Relaxed structures from a DFT study of Si(CH3)(N(C(CH3)(NCH3))(CH3)) adsorbed on Co(0001)

They can include metastable forms and reference structures, such as a clean host or a free molecule. Learned potentials proposed many of the starting structures, and made any amorphous part.

A slab (C5Co64H12N2Si, net moment 102 μB), relaxed in rev-vdW-DF2 with the first 32 atoms held:
84
Lattice="9.913 0 0 -4.9565 8.5849 0 0 0 25" pbc="T T F"
Co 0 1.431 6
Co 2.478 1.431 6
Co 4.957 1.431 6
Co 7.435 1.431 6
Co -1.239 3.577 6
Co 1.239 3.577 6
Co 3.717 3.577 6
Co 6.196 3.577 6
Co -2.478 5.723 6
Co 0 5.723 6
Co 2.478 5.723 6
Co 4.957 5.723 6
Co -3.717 7.87 6
Co -1.239 7.87 6
Co 1.239 7.87 6
Co 3.717 7.87 6
Co 1.239 0.715 8.001
Co 3.717 0.715 8.001
Co 6.196 0.715 8.001
Co 8.674 0.715 8.001
Co 0 2.862 8.001
Co 2.478 2.862 8.001
Co 4.957 2.862 8.001
Co 7.435 2.862 8.001
Co -1.239 5.008 8.001
Co 1.239 5.008 8.001
Co 3.717 5.008 8.001
Co 6.196 5.008 8.001
Co -2.478 7.154 8.001
Co 0 7.154 8.001
Co 2.478 7.154 8.001
Co 4.957 7.154 8.001
Co 4.972 1.436 10.024
Co -1.237 3.571 10
Co 1.244 3.566 10.048
Co 6.168 3.578 10.007
Co -2.485 5.715 10.033
Co -0.001 5.719 10.028
Co 2.483 5.722 10.035
Co 4.947 5.717 10.034
Co -3.718 7.863 10.019
Co -1.237 7.859 10.025
Co 1.245 7.869 10.029
Co 3.718 7.879 10.039
Co 0.012 1.428 10.072
Co 2.479 1.434 10.056
Co 7.45 1.43 10.058
Co 3.695 3.561 10.072
Co 3.79 0.691 11.944
Co 1.321 0.655 12.024
Co 6.206 0.69 12.013
Co -0.049 2.915 12.014
Co 4.956 2.858 11.984
Co 7.404 2.961 11.952
Co -1.239 5.019 11.967
Co 1.243 5.025 11.962
Co 3.703 4.983 11.988
Co 6.183 5.016 11.981
Co -2.458 7.138 11.966
Co 4.966 7.136 11.954
Co 0.019 7.153 11.977
Co 2.482 7.15 11.977
Co 8.715 0.699 12.056
Co 2.402 2.82 12.112
N 1.477 1.775 13.623
Si 7.288 1.72 13.767
C 0.155 2.284 13.886
N 9.042 1.223 14.025
H 3.325 1.149 14.424
H -4.612 8.2 14.708
C 2.401 1.638 14.768
H 0.817 4.125 14.825
H -0.932 3.843 14.925
C 9.339 0.15 14.995
C 0.049 3.35 14.968
H 3.559 8.006 14.984
H 2.667 2.618 15.2
H 5.473 2.163 15.388
C 6.483 1.738 15.474
H 1.954 1.014 15.562
H 6.397 0.718 15.881
H 9.447 0.559 16.015
H 0.175 2.912 15.977
H 7.071 2.35 16.175

A slab (C5Co64H12N2Si, net moment 102.5 μB), relaxed in rev-vdW-DF2 with the first 32 atoms held:
84
Lattice="9.913 0 0 -4.9565 8.5849 0 0 0 25" pbc="T T F"
Co 0 1.431 6
Co 2.478 1.431 6
Co 4.957 1.431 6
Co 7.435 1.431 6
Co -1.239 3.577 6
Co 1.239 3.577 6
Co 3.717 3.577 6
Co 6.196 3.577 6
Co -2.478 5.723 6
Co 0 5.723 6
Co 2.478 5.723 6
Co 4.957 5.723 6
Co -3.717 7.87 6
Co -1.239 7.87 6
Co 1.239 7.87 6
Co 3.717 7.87 6
Co 1.239 0.715 8.001
Co 3.717 0.715 8.001
Co 6.196 0.715 8.001
Co 8.674 0.715 8.001
Co 0 2.862 8.001
Co 2.478 2.862 8.001
Co 4.957 2.862 8.001
Co 7.435 2.862 8.001
Co -1.239 5.008 8.001
Co 1.239 5.008 8.001
Co 3.717 5.008 8.001
Co 6.196 5.008 8.001
Co -2.478 7.154 8.001
Co 0 7.154 8.001
Co 2.478 7.154 8.001
Co 4.957 7.154 8.001
Co 0.004 1.431 10.026
Co 2.489 1.424 10.027
Co 4.961 1.421 10.014
Co 7.435 1.425 10.036
Co -1.236 3.578 10.04
Co 1.241 3.573 10.028
Co 3.728 3.592 10.047
Co 6.193 3.573 10.03
Co -2.462 5.729 10.001
Co 0.009 5.723 10.038
Co -1.233 7.87 10.036
Co 1.246 7.867 10.037
Co 2.496 5.714 10.055
Co 4.952 5.737 10.078
Co -3.73 7.849 10.057
Co 3.744 7.857 10.061
Co 1.248 0.727 11.949
Co 3.721 0.716 11.975
Co 6.193 0.719 11.985
Co 8.663 0.738 11.956
Co 2.469 2.843 11.956
Co 4.95 2.808 11.991
Co -0.007 2.864 11.972
Co 7.429 2.865 11.994
Co -1.232 5.005 11.985
Co 1.22 5.002 11.965
Co 6.263 5.019 11.955
Co -2.461 7.145 11.962
Co 0 7.155 11.987
Co 2.455 7.171 11.96
Co 3.69 5 12.074
Co 4.962 7.157 12.144
Si 5.388 4.097 13.752
N 4.722 7.185 14.137
H 1.136 0.169 14.326
N 3.798 5.05 14.262
H 2.835 3.198 14.468
H 9.391 0.611 14.792
H 1.797 4.587 14.846
C 4.008 6.315 14.807
C -4.726 8.388 14.836
C 2.818 4.187 14.952
H 7.068 3.166 15.301
C 6.122 3.705 15.45
H -4.459 8.184 15.886
H 5.447 3.074 16.049
H 3.058 4.052 16.02
H 6.33 4.636 16.003
H 2.298 6.396 16.084
C 3.372 6.63 16.133
H 3.47 7.688 16.389
H 3.801 6.024 16.947

A slab (C5Co64H12N2Si, net moment 102.2 μB), relaxed in rev-vdW-DF2 with the first 32 atoms held:
84
Lattice="9.913 0 0 -4.9565 8.5849 0 0 0 25" pbc="T T F"
Co 0 1.431 6
Co 2.478 1.431 6
Co 4.957 1.431 6
Co 7.435 1.431 6
Co -1.239 3.577 6
Co 1.239 3.577 6
Co 3.717 3.577 6
Co 6.196 3.577 6
Co -2.478 5.723 6
Co 0 5.723 6
Co 2.478 5.723 6
Co 4.957 5.723 6
Co -3.717 7.87 6
Co -1.239 7.87 6
Co 1.239 7.87 6
Co 3.717 7.87 6
Co 1.239 0.715 8.001
Co 3.717 0.715 8.001
Co 6.196 0.715 8.001
Co 8.674 0.715 8.001
Co 0 2.862 8.001
Co 2.478 2.862 8.001
Co 4.957 2.862 8.001
Co 7.435 2.862 8.001
Co -1.239 5.008 8.001
Co 1.239 5.008 8.001
Co 3.717 5.008 8.001
Co 6.196 5.008 8.001
Co -2.478 7.154 8.001
Co 0 7.154 8.001
Co 2.478 7.154 8.001
Co 4.957 7.154 8.001
Co -0.015 1.413 10.043
Co 2.476 1.44 10.004
Co 4.965 1.43 10.044
Co -1.244 3.569 10.041
Co 1.247 3.579 10.036
Co 3.714 3.579 10.015
Co -2.477 5.719 10.029
Co 0.009 5.716 10.03
Co 2.482 5.728 10.036
Co 4.959 5.713 10.034
Co -3.713 7.861 10.029
Co -1.233 7.855 10.003
Co 1.243 7.88 10.037
Co 3.721 7.878 10.041
Co 7.438 1.431 10.119
Co 6.232 3.559 10.052
Co 1.261 0.702 11.943
Co 3.653 0.656 11.946
Co 0.035 2.885 11.931
Co 6.144 0.69 12.045
Co 2.505 2.857 11.974
Co 4.932 2.953 11.973
Co -1.243 5.024 11.963
Co 1.247 5.016 11.975
Co 3.717 5.025 11.986
Co 6.201 5.009 11.976
Co -2.481 7.144 11.974
Co -0.016 7.138 11.961
Co 2.479 7.155 11.964
Co 4.964 7.153 11.974
Co 8.697 0.693 12.096
Co 7.446 2.87 12.19
Si 4.414 1.671 13.748
N 8.414 1.82 13.713
N 6.151 1.129 14.053
C 7.124 2.209 14.06
H 0.543 1.861 14.23
C -0.417 2.211 14.638
H -0.351 3.299 14.801
H 2.47 8.213 14.848
H 0.728 7.845 14.907
C 6.43 0.058 15.033
H -2.322 4.117 14.99
C 6.918 3.261 15.131
H 5.891 3.646 15.081
H 2.629 2.307 15.346
C 3.578 1.761 15.443
H -0.58 1.712 15.61
H 3.354 0.745 15.807
H 6.378 0.445 16.067
H 7.089 2.841 16.142
H 4.206 2.272 16.188

A slab (C5Co64H12N2Si, net moment 101.6 μB), relaxed in rev-vdW-DF2 with the first 32 atoms held:
84
Lattice="9.913 0 0 -4.9565 8.5849 0 0 0 25" pbc="T T F"
Co 0 1.431 6
Co 2.478 1.431 6
Co 4.957 1.431 6
Co 7.435 1.431 6
Co -1.239 3.577 6
Co 1.239 3.577 6
Co 3.717 3.577 6
Co 6.196 3.577 6
Co -2.478 5.723 6
Co 0 5.723 6
Co 2.478 5.723 6
Co 4.957 5.723 6
Co -3.717 7.87 6
Co -1.239 7.87 6
Co 1.239 7.87 6
Co 3.717 7.87 6
Co 1.239 0.715 8.001
Co 3.717 0.715 8.001
Co 6.196 0.715 8.001
Co 8.674 0.715 8.001
Co 0 2.862 8.001
Co 2.478 2.862 8.001
Co 4.957 2.862 8.001
Co 7.435 2.862 8.001
Co -1.239 5.008 8.001
Co 1.239 5.008 8.001
Co 3.717 5.008 8.001
Co 6.196 5.008 8.001
Co -2.478 7.154 8.001
Co 0 7.154 8.001
Co 2.478 7.154 8.001
Co 4.957 7.154 8.001
Co 0.006 1.438 10.034
Co 2.495 1.435 10.026
Co 3.708 3.578 10.025
Co 6.2 3.579 10.036
Co -2.487 5.722 10.012
Co 0.019 5.726 10.003
Co 2.477 5.71 10.04
Co 4.957 5.715 10.039
Co -3.714 7.866 10.024
Co -1.233 7.866 10.03
Co 1.249 7.886 10.041
Co 3.715 7.861 10.012
Co 4.984 1.424 10.051
Co 7.45 1.434 10.063
Co -1.249 3.558 10.083
Co 1.217 3.571 10.059
Co 1.29 0.689 11.946
Co 4.89 2.881 11.947
Co -1.204 5.08 11.93
Co 3.738 0.708 11.968
Co 8.756 0.663 12
Co 2.469 2.856 11.971
Co 1.225 5.007 11.994
Co 3.716 5.008 11.982
Co 6.2 5.03 11.983
Co 2.486 7.131 11.958
Co 4.971 7.149 11.959
Co -2.462 7.15 11.971
Co 0.019 7.171 11.966
Co 6.247 0.717 12.074
Co 0.004 2.797 12.101
Co 7.3 2.903 12.131
N 7.091 1.631 13.613
Si -1.419 3.948 13.77
C 8.451 1.184 13.883
N -0.585 2.344 14.098
H 5.305 2.328 14.501
H 1.2 1.384 14.745
H 2.907 7.864 14.675
C 6.211 1.778 14.796
C 8.584 0.075 14.911
H 4.63 8.213 14.892
C 0.539 2.219 15.034
H 1.139 3.139 14.988
H 5.909 0.792 15.182
H -2.323 5.614 15.357
C -1.624 4.772 15.456
H 6.72 2.336 15.602
H -0.648 5.178 15.767
H 8.381 0.442 15.936
H 0.187 2.064 16.069
H -1.981 4.082 16.236
